Relaxed structures from a DFT study of Si in place of Al at the 180° domain wall on (11-20) in wurtzite AlN

They can include metastable forms and reference structures, such as a clean host or a free molecule. Learned potentials proposed many of the starting structures, and made any amorphous part.

The defect with the wall at one place (Al119N120Si, charge +1), relaxed in r2SCAN+rVV10:
240
Lattice="9.9454 0 0 0 10.7515 0 -0.0003 2.6871 23.3518" pbc="T T T"
N 2.792 2.966 0.813
Al 4.708 2.979 0.822
N 7.766 2.965 0.812
Al 9.681 2.978 0.819
N 0.306 4.743 0.814
Al 2.222 4.73 0.823
N 5.279 4.743 0.815
Al 7.195 4.729 0.823
N 2.792 8.342 0.815
N 7.766 8.341 0.814
Al 4.708 8.354 0.823
Al 9.681 8.354 0.822
N 0.306 10.119 0.813
Al 2.222 10.106 0.822
N 5.279 10.119 0.814
Al 7.195 10.105 0.822
N 2.804 0.274 2.348
Al 4.695 0.273 2.344
N 7.777 0.274 2.348
Al 9.668 0.272 2.344
N 0.317 2.059 2.346
Al 2.209 2.06 2.344
N 5.29 2.059 2.347
Al 7.182 2.06 2.344
N 2.804 5.65 2.349
Al 4.695 5.648 2.345
N 7.777 5.649 2.348
Al 9.668 5.648 2.345
N 0.318 7.434 2.348
Al 2.209 7.436 2.345
N 5.29 7.434 2.348
Al 7.181 7.436 2.345
N 2.8 2.957 3.899
Al 4.697 2.959 3.898
N 7.772 2.957 3.899
Al 9.67 2.959 3.898
Al 2.211 4.749 3.899
Al 7.184 4.749 3.899
N 0.313 4.751 3.902
N 5.286 4.752 3.901
N 2.8 8.332 3.9
Al 4.697 8.335 3.898
N 7.772 8.332 3.9
Al 9.67 8.335 3.899
N 0.313 10.127 3.899
Al 2.211 10.125 3.898
N 5.286 10.127 3.899
Al 7.184 10.125 3.898
N 0.318 2.059 5.452
Al 2.209 2.06 5.452
N 5.29 2.059 5.451
Al 7.181 2.06 5.452
N 2.803 5.649 5.453
Al 4.695 5.648 5.454
N 7.777 5.649 5.452
Al 9.667 5.648 5.455
N 0.317 7.434 5.452
Al 2.208 7.436 5.453
N 5.29 7.434 5.451
Al 7.181 7.435 5.453
N 2.804 11.026 5.451
Al 4.695 11.024 5.452
N 7.777 11.025 5.451
Al 9.668 11.024 5.453
N 2.792 2.967 6.985
Al 4.708 2.979 6.974
N 7.765 2.965 6.985
Al 9.681 2.978 6.976
N 0.303 4.743 6.992
Al 2.22 4.73 6.977
N 5.28 4.743 6.986
Al 7.195 4.729 6.976
N 2.792 8.342 6.985
N 7.765 8.341 6.985
Al 4.708 8.354 6.974
Al 9.681 8.354 6.975
N 0.305 10.119 6.986
Al 2.221 10.106 6.975
N 5.279 10.118 6.984
Al 7.195 10.105 6.974
Al 2.895 2.042 8.615
Al 7.866 2.041 8.615
N 4.81 2.055 8.617
N 9.782 2.057 8.622
Al 0.407 5.666 8.623
N 2.321 5.654 8.621
Al 5.382 5.667 8.616
N 7.299 5.652 8.621
Al 2.895 7.418 8.615
N 4.81 7.43 8.617
Al 7.867 7.418 8.615
N 9.782 7.43 8.62
Al 0.408 11.044 8.617
N 2.323 11.03 8.617
Al 5.381 11.042 8.615
N 7.296 11.029 8.617
Al 0.427 2.959 10.141
Al 5.397 2.959 10.137
Al 2.913 4.746 10.135
Al 7.881 4.744 10.14
Al 0.424 8.341 10.134
Al 5.397 8.339 10.135
Al 2.91 10.125 10.137
N 4.801 10.124 10.15
Al 7.882 10.125 10.137
N 2.316 2.962 10.152
N 7.287 2.961 10.15
N 4.803 4.747 10.153
N 9.774 4.746 10.174
N 2.314 8.338 10.151
N 7.288 8.337 10.151
N 9.773 10.126 10.154
Al 2.912 2.059 11.693
N 4.809 2.064 11.702
Al 7.879 2.062 11.695
N 9.779 2.076 11.714
N 2.319 5.647 11.702
Al 5.395 5.647 11.696
N 7.301 5.641 11.709
Al 0.432 5.663 11.695
Al 2.917 7.44 11.689
N 4.812 7.437 11.698
Al 7.878 7.439 11.692
N 9.777 7.438 11.699
Al 0.421 11.022 11.701
N 2.318 11.022 11.701
Al 5.397 11.022 11.695
N 7.297 11.021 11.702
Al 5.396 2.959 13.247
Al 2.903 4.741 13.23
Al 0.432 8.326 13.229
N 2.319 8.33 13.249
Al 5.396 8.331 13.246
Al 2.913 10.127 13.245
N 4.81 10.121 13.249
Al 7.88 10.125 13.248
Al 0.433 2.946 13.261
N 2.319 2.961 13.253
N 7.302 2.969 13.251
N 4.791 4.755 13.258
Al 7.867 4.757 13.258
N 9.813 4.803 13.345
N 7.302 8.327 13.258
N 9.78 10.107 13.259
Al 2.919 2.057 14.799
N 4.813 2.062 14.799
Al 7.879 2.059 14.799
N 9.779 2.058 14.799
Si 0.435 5.646 14.799
N 2.215 5.646 14.799
Al 5.392 5.645 14.799
N 7.282 5.646 14.799
N 9.813 7.327 14.799
N 4.792 7.427 14.799
Al 7.867 7.424 14.799
Al 2.903 7.454 14.799
Al 0.428 11.014 14.799
N 2.324 11.021 14.799
Al 5.398 11.019 14.799
N 7.295 11.023 14.799
Al 0.433 2.947 16.336
N 2.32 2.96 16.345
N 7.303 2.969 16.347
N 4.791 4.755 16.34
Al 7.867 4.757 16.34
N 9.813 4.804 16.253
N 2.32 8.33 16.349
N 7.302 8.326 16.34
N 4.81 10.121 16.348
Al 7.88 10.124 16.349
N 9.78 10.106 16.339
Al 5.396 2.959 16.351
Al 2.903 4.742 16.366
Al 0.433 8.326 16.368
Al 5.396 8.331 16.351
Al 2.914 10.127 16.353
Al 2.912 2.06 17.907
N 4.809 2.063 17.896
Al 7.879 2.063 17.905
N 9.779 2.075 17.883
N 2.319 5.648 17.895
Al 5.395 5.646 17.904
N 7.301 5.642 17.889
Al 0.432 5.663 17.906
Al 2.916 7.441 17.91
N 4.812 7.437 17.899
Al 7.878 7.439 17.908
N 9.777 7.437 17.898
Al 0.421 11.021 17.899
N 2.318 11.022 17.896
Al 5.397 11.021 17.905
N 7.297 11.022 17.895
N 2.321 2.957 19.448
N 7.293 2.956 19.45
N 9.778 4.75 19.426
N 4.808 4.751 19.447
N 2.319 8.333 19.45
N 7.293 8.333 19.449
N 4.806 10.127 19.45
N 9.778 10.131 19.446
Al 0.424 2.957 19.452
Al 5.395 2.957 19.456
Al 2.911 4.748 19.458
Al 7.878 4.746 19.453
Al 0.422 8.339 19.459
Al 5.395 8.336 19.458
Al 2.908 10.127 19.456
Al 7.88 10.127 19.456
Al 0.422 5.648 21.005
N 2.312 5.649 20.997
Al 5.396 5.649 21.011
N 7.288 5.649 20.996
Al 2.909 7.436 21.013
N 4.8 7.434 21.001
Al 7.882 7.436 21.012
N 9.773 7.434 20.997
Al 0.423 11.025 21.011
N 2.313 11.025 21
Al 5.395 11.024 21.013
N 7.286 11.025 21
Al 2.91 12.81 21.013
N 4.8 12.81 21
Al 7.881 12.81 21.012
N 9.773 12.812 20.995
Al 0.408 2.978 22.532
N 2.323 2.966 22.533
Al 5.38 2.978 22.534
N 7.296 2.965 22.533
Al 2.894 4.73 22.533
N 4.809 4.743 22.532
Al 7.866 4.729 22.532
N 9.781 4.742 22.526
N 2.322 8.341 22.534
N 7.296 8.34 22.534
Al 0.407 8.354 22.534
Al 5.38 8.354 22.535
Al 2.894 10.105 22.534
N 4.809 10.118 22.534
Al 7.867 10.105 22.534
N 9.782 10.118 22.532

The defect with the wall at one place (Al119N120Si, charge +1), relaxed in r2SCAN+rVV10:
240
Lattice="9.9454 0 0 0 10.7515 0 -0.0003 2.6871 23.3518" pbc="T T T"
N 2.803 2.966 0.823
Al 4.719 2.979 0.821
N 7.777 2.967 0.823
Al 9.692 2.981 0.823
N 0.318 4.746 0.828
Al 2.234 4.73 0.821
N 5.29 4.744 0.823
Al 7.205 4.73 0.821
N 2.801 8.341 0.827
N 7.779 8.342 0.828
Al 4.717 8.355 0.822
Al 9.693 8.354 0.829
N 0.318 10.118 0.826
Al 2.233 10.106 0.822
N 5.29 10.118 0.823
Al 7.205 10.106 0.821
Al 4.703 0.275 2.341
Al 9.676 0.279 2.34
Al 2.218 2.062 2.344
Al 7.19 2.062 2.343
Al 4.703 5.648 2.343
Al 9.673 5.648 2.347
Al 2.219 7.433 2.346
Al 7.187 7.434 2.341
N 2.812 0.274 2.357
N 7.786 0.275 2.357
N 0.327 2.064 2.36
N 5.299 2.06 2.356
N 2.812 5.649 2.357
N 7.784 5.65 2.358
N 0.326 7.435 2.38
N 5.297 7.436 2.359
N 2.803 2.958 3.908
Al 4.703 2.958 3.901
N 7.782 2.959 3.907
Al 9.679 2.959 3.907
Al 7.188 4.747 3.899
N 0.321 4.765 3.92
Al 2.221 4.751 3.901
N 5.291 4.753 3.908
N 2.799 8.33 3.915
Al 4.705 8.335 3.902
N 7.782 8.336 3.908
Al 9.668 8.353 3.9
N 0.323 10.126 3.905
Al 2.222 10.127 3.898
N 5.288 10.126 3.904
Al 7.184 10.129 3.896
Al 7.198 7.43 5.437
Al 9.668 11.014 5.436
N 0.32 2.043 5.465
Al 2.22 2.062 5.454
N 5.29 2.058 5.455
Al 7.187 2.064 5.451
Al 4.704 5.647 5.453
N 7.781 5.649 5.459
Al 9.668 5.636 5.467
N 2.798 5.658 5.457
Al 2.233 7.445 5.463
N 5.309 7.443 5.464
N 2.798 11.015 5.464
Al 4.705 11.019 5.452
N 7.781 11.018 5.455
N 0.287 7.493 5.55
N 2.805 2.96 7.005
Al 4.702 2.956 7.005
N 7.776 2.958 7.005
Al 9.672 2.951 7.005
N 0.321 4.747 7.005
Al 2.221 4.748 7.005
Al 7.182 4.745 7.005
N 5.287 4.751 7.005
N 2.818 8.334 7.005
Al 4.708 8.334 7.005
N 7.885 8.334 7.005
Si 9.665 8.334 7.005
N 0.287 10.015 7.005
Al 2.232 10.112 7.005
N 5.309 10.115 7.005
Al 7.197 10.142 7.005
N 0.32 2.043 8.544
Al 9.667 5.635 8.542
Al 2.233 7.445 8.545
N 5.309 7.443 8.546
N 0.287 7.492 8.459
N 2.798 11.015 8.546
Al 2.22 2.061 8.555
N 5.29 2.058 8.554
Al 7.187 2.064 8.558
Al 4.704 5.647 8.556
N 7.781 5.649 8.551
N 2.798 5.658 8.552
Al 7.197 7.429 8.572
Al 4.704 11.02 8.557
N 7.781 11.018 8.554
Al 9.668 11.014 8.574
N 2.803 2.959 10.101
Al 4.703 2.957 10.11
N 7.782 2.959 10.102
Al 9.679 2.958 10.104
Al 7.188 4.748 10.112
N 0.321 4.764 10.089
Al 2.221 4.752 10.111
N 5.291 4.752 10.101
N 2.799 8.33 10.094
Al 4.705 8.334 10.109
N 7.781 8.336 10.101
Al 9.668 8.351 10.111
N 0.323 10.125 10.104
Al 2.222 10.128 10.113
N 5.288 10.125 10.104
Al 7.184 10.129 10.116
N 0.322 7.438 11.632
N 0.322 2.067 11.651
Al 2.22 2.064 11.661
N 5.294 2.064 11.656
Al 7.192 2.064 11.662
N 2.807 5.645 11.655
Al 4.705 5.645 11.662
N 7.779 5.646 11.654
Al 9.675 5.645 11.658
Al 2.222 7.435 11.659
N 5.292 7.439 11.652
Al 7.189 7.436 11.663
N 2.807 11.022 11.655
Al 4.705 11.025 11.664
N 7.781 11.022 11.655
Al 9.678 11.028 11.664
N 2.813 2.962 13.206
Al 4.704 2.961 13.219
N 7.786 2.962 13.206
Al 9.677 2.962 13.217
N 0.327 4.749 13.201
Al 2.218 4.747 13.218
N 5.3 4.747 13.206
Al 7.19 4.747 13.218
N 2.811 8.337 13.201
Al 4.703 8.337 13.217
N 7.787 8.337 13.203
Al 9.678 8.337 13.21
N 0.327 10.122 13.203
Al 2.218 10.124 13.218
N 5.299 10.122 13.206
Al 7.19 10.124 13.219
Al 2.233 2.042 14.739
Al 7.206 2.042 14.74
N 0.318 2.055 14.737
N 5.29 2.054 14.74
N 2.804 5.654 14.739
Al 4.719 5.667 14.739
N 7.777 5.654 14.739
Al 9.692 5.666 14.737
N 0.318 7.431 14.731
Al 2.233 7.417 14.737
N 5.29 7.431 14.738
Al 7.206 7.418 14.739
N 2.804 11.029 14.739
Al 4.719 11.042 14.74
N 7.777 11.029 14.739
Al 9.692 11.042 14.739
Al 0.419 2.978 16.38
N 2.334 2.965 16.372
Al 5.391 2.978 16.38
N 7.307 2.966 16.372
Al 2.905 4.729 16.38
N 4.821 4.743 16.372
Al 7.878 4.73 16.38
N 9.794 4.743 16.37
N 2.334 8.341 16.37
N 7.308 8.342 16.371
Al 0.418 8.354 16.377
Al 5.392 8.354 16.379
Al 2.905 10.105 16.38
N 4.821 10.118 16.372
Al 7.878 10.106 16.38
N 9.794 10.118 16.372
Al 2.918 2.06 17.902
Al 7.891 2.06 17.902
Al 0.432 5.648 17.902
N 2.323 5.649 17.905
Al 5.405 5.648 17.902
N 7.296 5.65 17.905
Al 2.918 7.435 17.901
N 4.809 7.434 17.905
Al 7.891 7.436 17.902
N 9.782 7.434 17.904
Al 0.432 11.023 17.903
N 2.323 11.025 17.906
Al 5.405 11.024 17.903
N 7.296 11.025 17.906
N 4.809 12.81 17.906
N 9.782 12.81 17.905
Al 0.43 2.959 19.456
N 2.327 2.956 19.458
Al 5.402 2.959 19.456
N 7.3 2.957 19.458
Al 2.916 4.749 19.456
Al 7.889 4.749 19.456
N 4.814 4.751 19.457
N 9.786 4.751 19.457
Al 0.43 8.335 19.456
N 2.327 8.332 19.457
Al 5.402 8.335 19.456
N 7.3 8.332 19.457
Al 2.916 10.124 19.457
N 4.814 10.127 19.458
Al 7.888 10.125 19.457
N 9.786 10.127 19.459
Al 0.432 5.648 21.011
N 2.323 5.649 21.009
Al 5.405 5.648 21.01
N 7.296 5.65 21.009
Al 2.918 7.435 21.01
N 4.81 7.434 21.009
Al 7.891 7.436 21.011
N 9.782 7.434 21.01
Al 0.433 11.024 21.013
N 2.323 11.025 21.01
Al 5.405 11.024 21.012
N 7.297 11.025 21.011
Al 2.919 12.811 21.011
N 4.81 12.81 21.009
Al 7.891 12.811 21.011
N 9.782 12.81 21.01
Al 0.419 2.978 22.533
N 2.334 2.965 22.543
Al 5.392 2.979 22.532
N 7.308 2.966 22.543
Al 2.905 4.729 22.532
N 4.821 4.742 22.542
Al 7.878 4.73 22.533
N 9.794 4.743 22.544
N 2.334 8.34 22.543
N 7.308 8.342 22.543
Al 0.419 8.353 22.534
Al 5.391 8.354 22.532
Al 2.904 10.104 22.534
N 4.82 10.119 22.544
Al 7.88 10.106 22.535
N 9.796 10.119 22.55

The defect with the wall at one place (Al119N120Si, charge +1), relaxed in r2SCAN+rVV10:
240
Lattice="9.9454 0 0 0 10.7515 0 -0.0003 2.6871 23.3518" pbc="T T T"
N 2.795 2.965 0.817
Al 4.71 2.978 0.821
N 7.768 2.965 0.817
Al 9.683 2.977 0.821
N 0.308 4.742 0.817
Al 2.224 4.729 0.821
N 5.281 4.742 0.816
Al 7.197 4.729 0.82
N 2.795 8.341 0.817
N 7.768 8.341 0.816
Al 4.71 8.354 0.82
Al 9.683 8.353 0.82
N 0.308 10.118 0.819
Al 2.224 10.105 0.822
N 5.281 10.118 0.818
Al 7.197 10.105 0.821
Al 4.697 0.272 2.344
Al 9.67 0.271 2.346
Al 2.21 2.059 2.343
Al 7.183 2.059 2.343
Al 4.697 5.648 2.342
N 7.779 5.649 2.35
Al 9.67 5.647 2.343
Al 2.211 7.435 2.343
N 5.292 7.434 2.35
Al 7.183 7.435 2.342
N 2.805 0.273 2.352
N 7.779 0.273 2.352
N 0.319 2.058 2.352
N 5.292 2.058 2.35
N 2.805 5.649 2.35
N 0.319 7.434 2.351
N 2.801 2.956 3.903
Al 4.699 2.959 3.896
N 7.774 2.955 3.902
Al 9.672 2.958 3.897
Al 2.213 4.749 3.897
Al 7.185 4.748 3.896
N 0.315 4.751 3.903
N 5.287 4.751 3.902
N 2.801 8.332 3.903
Al 4.699 8.334 3.896
N 7.774 8.332 3.902
Al 9.671 8.334 3.898
N 0.315 10.127 3.909
Al 2.213 10.124 3.898
N 5.287 10.127 3.904
Al 7.185 10.124 3.898
Al 7.181 2.059 5.45
Al 7.181 7.433 5.449
N 0.318 2.058 5.457
Al 2.21 2.061 5.452
N 5.291 2.057 5.452
N 2.804 5.649 5.455
Al 4.696 5.648 5.451
N 7.778 5.649 5.452
Al 9.668 5.649 5.451
N 0.319 7.435 5.456
Al 2.211 7.435 5.452
N 5.291 7.434 5.453
N 2.803 11.024 5.458
Al 4.696 11.023 5.453
N 7.778 11.024 5.456
Al 9.667 11.024 5.457
N 2.795 2.967 6.988
Al 4.712 2.981 6.971
N 7.763 2.964 6.987
Al 9.677 2.982 6.971
N 0.303 4.746 6.991
Al 2.22 4.731 6.976
N 5.281 4.744 6.986
Al 7.196 4.731 6.973
N 2.793 8.342 6.989
N 7.766 8.337 6.986
Al 4.71 8.353 6.974
Al 9.68 8.351 6.975
N 0.3 10.118 7.007
Al 2.221 10.103 6.975
N 5.282 10.118 6.99
Al 7.197 10.1 6.973
Al 2.906 2.044 8.612
Al 7.863 2.042 8.612
N 4.819 2.052 8.615
N 9.778 2.054 8.618
Al 0.405 5.667 8.622
N 2.32 5.655 8.62
Al 5.385 5.665 8.616
N 7.302 5.652 8.619
Al 2.898 7.415 8.615
N 4.813 7.431 8.619
Al 7.864 7.418 8.616
N 9.782 7.444 8.632
N 2.32 11.033 8.622
Al 5.385 11.04 8.617
N 7.311 11.02 8.623
Al 0.417 11.059 8.617
Al 0.434 2.953 10.122
N 2.314 2.957 10.147
Al 5.397 2.958 10.139
Al 2.914 4.749 10.138
N 4.804 4.741 10.147
Al 7.881 4.745 10.141
Al 5.397 8.336 10.14
N 7.296 8.347 10.149
Al 2.904 10.114 10.124
N 7.296 2.953 10.156
N 9.774 4.727 10.157
Al 0.434 8.326 10.155
N 2.314 8.339 10.151
N 4.786 10.127 10.155
Al 7.87 10.128 10.152
N 9.808 10.176 10.245
Al 7.866 2.047 11.696
N 9.812 1.951 11.695
Al 2.902 2.078 11.697
N 4.79 2.051 11.694
Al 0.427 5.639 11.697
N 2.323 5.644 11.695
Al 5.397 5.643 11.696
N 7.294 5.645 11.694
Al 2.917 7.432 11.697
N 4.812 7.438 11.694
Al 7.879 7.433 11.697
N 9.778 7.434 11.695
Si 0.435 11.022 11.698
N 2.214 11.021 11.695
Al 5.391 11.021 11.696
N 7.28 11.02 11.694
N 7.302 2.95 13.236
N 2.319 2.953 13.245
Al 5.395 2.955 13.247
N 4.81 4.744 13.244
Al 7.879 4.748 13.245
N 9.78 4.73 13.235
Al 2.913 4.751 13.249
Al 0.432 8.323 13.232
N 2.319 8.336 13.241
Al 5.395 8.334 13.246
N 7.302 8.345 13.243
N 4.791 10.13 13.236
Al 7.866 10.132 13.236
N 9.812 10.18 13.15
Al 0.432 2.949 13.263
Al 2.902 10.116 13.262
Al 2.917 2.064 14.806
N 4.812 2.06 14.795
Al 7.879 2.063 14.803
N 9.777 2.061 14.794
Al 0.421 5.645 14.794
N 2.318 5.646 14.792
Al 5.397 5.644 14.8
N 7.297 5.646 14.791
Al 2.912 7.434 14.802
N 4.809 7.438 14.791
Al 7.879 7.438 14.801
N 9.779 7.451 14.779
Al 0.432 11.039 14.802
N 2.319 11.023 14.791
Al 5.395 11.021 14.799
N 7.301 11.017 14.784
N 2.32 2.958 16.345
N 7.293 2.958 16.344
N 4.806 4.75 16.345
N 9.778 4.754 16.341
Al 0.425 8.332 16.349
N 2.321 8.333 16.344
N 7.293 8.332 16.345
N 4.808 10.126 16.342
N 9.779 10.124 16.322
Al 0.422 2.963 16.356
Al 5.395 2.959 16.355
Al 2.908 4.751 16.353
Al 7.88 4.751 16.353
Al 5.395 8.332 16.353
Al 2.911 10.123 16.355
Al 7.879 10.122 16.35
Al 2.907 2.062 17.906
N 4.805 2.061 17.898
Al 7.88 2.062 17.905
N 9.778 2.061 17.895
Al 0.421 5.646 17.904
N 2.318 5.646 17.898
Al 5.393 5.645 17.906
N 7.291 5.645 17.898
Al 2.907 7.437 17.906
N 4.805 7.437 17.898
Al 7.879 7.437 17.905
N 9.778 7.439 17.893
Al 0.42 11.021 17.898
N 2.317 11.021 17.894
Al 5.394 11.021 17.904
N 7.293 11.021 17.893
N 9.777 4.75 19.45
N 4.805 10.126 19.45
N 9.777 10.126 19.444
Al 0.42 2.958 19.455
N 2.318 2.956 19.451
Al 5.393 2.958 19.456
N 7.291 2.956 19.451
Al 2.907 4.749 19.455
N 4.804 4.75 19.452
Al 7.879 4.748 19.455
Al 0.421 8.333 19.453
N 2.318 8.332 19.451
Al 5.393 8.334 19.455
N 7.291 8.332 19.451
Al 2.906 10.124 19.454
Al 7.879 10.124 19.453
Al 0.423 5.647 21.01
N 2.313 5.648 21.003
Al 5.396 5.647 21.011
N 7.287 5.648 21.003
Al 2.909 7.434 21.01
N 4.8 7.434 21.002
Al 7.882 7.434 21.01
N 9.773 7.434 21
Al 0.423 11.023 21.008
N 2.313 11.024 21.001
Al 5.395 11.023 21.01
N 7.287 11.024 21.001
Al 2.909 12.81 21.011
N 4.8 12.809 21.003
Al 7.882 12.81 21.011
N 9.773 12.809 21.002
Al 0.409 2.976 22.533
N 2.324 2.964 22.537
Al 5.382 2.977 22.533
N 7.297 2.964 22.536
Al 2.895 4.729 22.532
N 4.811 4.741 22.536
Al 7.868 4.729 22.532
N 9.784 4.741 22.536
N 2.324 8.34 22.536
N 7.297 8.34 22.535
Al 0.409 8.352 22.531
Al 5.382 8.353 22.532
Al 2.895 10.104 22.532
N 4.811 10.117 22.535
Al 7.868 10.104 22.531
N 9.784 10.117 22.534

The defect with the wall at one place (Al119N120Si, charge +1), relaxed in r2SCAN+rVV10:
240
Lattice="9.9454 0 0 0 10.7515 0 -0.0003 2.6871 23.3518" pbc="T T T"
N 2.796 2.966 0.817
Al 4.712 2.978 0.821
N 7.769 2.965 0.817
Al 9.685 2.977 0.821
N 0.31 4.742 0.817
Al 2.225 4.73 0.821
N 5.283 4.742 0.817
Al 7.198 4.729 0.821
N 2.796 8.341 0.817
N 7.769 8.341 0.816
Al 4.712 8.353 0.821
Al 9.685 8.353 0.82
N 0.31 10.117 0.819
Al 2.225 10.105 0.822
N 5.283 10.117 0.818
Al 7.199 10.105 0.822
Al 4.699 0.272 2.344
Al 9.671 0.272 2.345
Al 2.212 2.059 2.342
Al 7.185 2.059 2.343
Al 4.698 5.648 2.342
Al 9.671 5.648 2.343
Al 2.212 7.435 2.342
Al 7.185 7.435 2.342
N 2.808 0.273 2.352
N 7.78 0.273 2.353
N 0.321 2.058 2.351
N 5.294 2.058 2.35
N 2.807 5.649 2.35
N 7.78 5.649 2.351
N 0.321 7.434 2.351
N 5.294 7.434 2.35
N 2.804 2.957 3.901
Al 4.702 2.958 3.899
N 7.777 2.956 3.902
Al 9.675 2.958 3.899
Al 2.216 4.75 3.899
N 5.29 4.75 3.901
Al 7.188 4.749 3.899
N 0.317 4.75 3.903
N 2.804 8.333 3.902
Al 4.702 8.333 3.899
N 7.777 8.332 3.902
Al 9.674 8.333 3.9
N 0.317 10.126 3.908
Al 2.216 10.125 3.9
N 5.29 10.126 3.904
Al 7.189 10.124 3.901
Al 2.217 2.062 5.446
Al 7.188 2.061 5.447
Al 4.702 5.645 5.446
Al 9.674 5.646 5.447
Al 2.216 7.437 5.447
Al 7.186 7.435 5.445
Al 4.703 11.021 5.449
N 0.318 2.062 5.458
N 5.29 2.061 5.456
N 2.804 5.646 5.455
N 7.776 5.644 5.457
N 0.318 7.439 5.459
N 5.289 7.438 5.457
N 2.803 11.02 5.459
N 7.777 11.019 5.462
Al 9.674 11.022 5.452
N 2.81 2.964 7.005
Al 4.701 2.961 7.003
N 7.78 2.958 7.008
Al 9.669 2.965 7
N 5.294 4.746 7.006
Al 7.184 4.747 7.005
N 0.321 4.75 7.01
Al 2.212 4.75 7.003
N 2.806 8.337 7.009
Al 4.698 8.334 7.005
N 7.778 8.335 7.005
Al 9.666 8.333 7.004
N 0.32 10.12 7.024
Al 2.211 10.121 7.002
N 5.294 10.122 7.013
Al 7.186 10.119 7.006
Al 2.228 2.047 8.519
N 5.286 2.048 8.538
Al 7.2 2.037 8.526
N 0.31 2.056 8.536
N 2.791 5.657 8.54
Al 4.71 5.665 8.526
N 7.768 5.651 8.542
Al 9.68 5.663 8.533
Al 2.219 7.419 8.527
N 5.282 7.431 8.541
Al 7.197 7.415 8.524
N 2.785 11.031 8.54
Al 4.702 11.042 8.526
Al 9.691 11.056 8.53
N 0.297 7.441 8.552
N 7.788 11.019 8.55
Al 0.415 2.969 10.157
N 2.319 2.963 10.168
Al 5.382 2.972 10.168
N 7.307 2.954 10.173
Al 2.898 4.731 10.168
N 4.813 4.735 10.165
Al 7.862 4.726 10.17
N 9.778 4.722 10.178
Al 0.412 8.348 10.184
N 2.315 8.346 10.173
Al 5.383 8.354 10.168
N 7.309 8.351 10.164
Al 2.885 10.098 10.155
N 4.79 10.119 10.177
Al 7.849 10.114 10.178
N 9.812 10.174 10.26
N 9.804 1.948 11.696
N 4.784 2.047 11.696
Al 7.867 2.045 11.693
Al 2.902 2.076 11.692
Al 0.426 5.641 11.69
N 2.315 5.649 11.696
Al 5.396 5.645 11.69
N 7.286 5.649 11.696
Al 2.916 7.431 11.69
N 4.805 7.434 11.695
Al 7.878 7.432 11.69
N 9.769 7.431 11.697
Si 0.432 11.022 11.693
N 2.208 11.027 11.695
Al 5.389 11.022 11.692
N 7.272 11.024 11.696
N 9.81 10.181 13.15
N 7.3 2.95 13.236
N 2.317 2.953 13.244
Al 5.393 2.956 13.249
N 4.807 4.745 13.243
Al 7.877 4.748 13.246
N 9.777 4.732 13.234
Al 2.91 4.751 13.25
Al 0.43 8.324 13.234
N 2.317 8.335 13.241
Al 5.393 8.334 13.247
N 7.299 8.344 13.241
N 4.789 10.13 13.236
Al 7.863 10.131 13.237
Al 0.43 2.951 13.266
Al 2.901 10.116 13.264
Al 2.914 2.065 14.805
N 4.81 2.06 14.794
Al 7.876 2.063 14.803
N 9.775 2.061 14.794
Al 0.419 5.646 14.794
N 2.316 5.646 14.792
Al 5.395 5.644 14.799
N 7.295 5.646 14.791
Al 2.909 7.435 14.802
N 4.807 7.438 14.791
Al 7.876 7.439 14.799
N 9.777 7.451 14.779
Al 0.43 11.039 14.802
N 2.317 11.024 14.791
Al 5.393 11.021 14.799
N 7.299 11.018 14.784
N 2.318 2.958 16.345
N 7.292 2.958 16.345
N 4.805 4.75 16.345
N 9.777 4.754 16.341
Al 0.423 8.332 16.349
N 2.319 8.334 16.344
N 7.291 8.333 16.345
N 4.807 10.126 16.342
N 9.777 10.125 16.322
Al 0.421 2.963 16.356
Al 5.394 2.96 16.355
Al 2.907 4.751 16.353
Al 7.879 4.751 16.353
Al 5.393 8.332 16.353
Al 2.91 10.123 16.355
Al 7.877 10.122 16.35
Al 2.906 2.062 17.906
N 4.804 2.061 17.898
Al 7.878 2.062 17.905
N 9.777 2.061 17.895
Al 0.42 5.647 17.904
N 2.317 5.646 17.898
Al 5.392 5.645 17.905
N 7.29 5.645 17.898
Al 2.907 7.437 17.905
N 4.804 7.438 17.898
Al 7.878 7.437 17.905
N 9.777 7.439 17.893
Al 0.419 11.021 17.898
N 2.316 11.021 17.894
Al 5.393 11.021 17.904
N 7.293 11.021 17.893
N 9.777 4.75 19.45
N 4.804 10.126 19.45
N 9.777 10.126 19.444
Al 0.42 2.958 19.455
N 2.317 2.956 19.451
Al 5.393 2.958 19.456
N 7.291 2.956 19.451
Al 2.906 4.749 19.455
N 4.804 4.75 19.452
Al 7.879 4.749 19.455
Al 0.42 8.333 19.453
N 2.318 8.333 19.451
Al 5.393 8.334 19.455
N 7.291 8.332 19.451
Al 2.906 10.125 19.454
Al 7.879 10.124 19.453
Al 0.423 5.647 21.01
N 2.314 5.649 21.003
Al 5.396 5.647 21.011
N 7.287 5.648 21.003
Al 2.909 7.434 21.01
N 4.8 7.434 21.002
Al 7.882 7.434 21.01
N 9.773 7.434 21.001
Al 0.423 11.023 21.008
N 2.314 11.024 21.001
Al 5.396 11.023 21.01
N 7.287 11.024 21.001
Al 2.909 12.81 21.011
N 4.8 12.809 21.003
Al 7.882 12.81 21.011
N 9.773 12.809 21.002
Al 0.41 2.977 22.533
N 2.325 2.965 22.536
Al 5.383 2.977 22.533
N 7.298 2.964 22.537
Al 2.896 4.729 22.532
N 4.812 4.741 22.536
Al 7.869 4.729 22.532
N 9.784 4.741 22.536
N 2.325 8.341 22.535
N 7.298 8.34 22.536
Al 0.41 8.353 22.531
Al 5.383 8.353 22.532
Al 2.896 10.105 22.532
N 4.812 10.117 22.535
Al 7.869 10.105 22.531
N 9.784 10.117 22.534
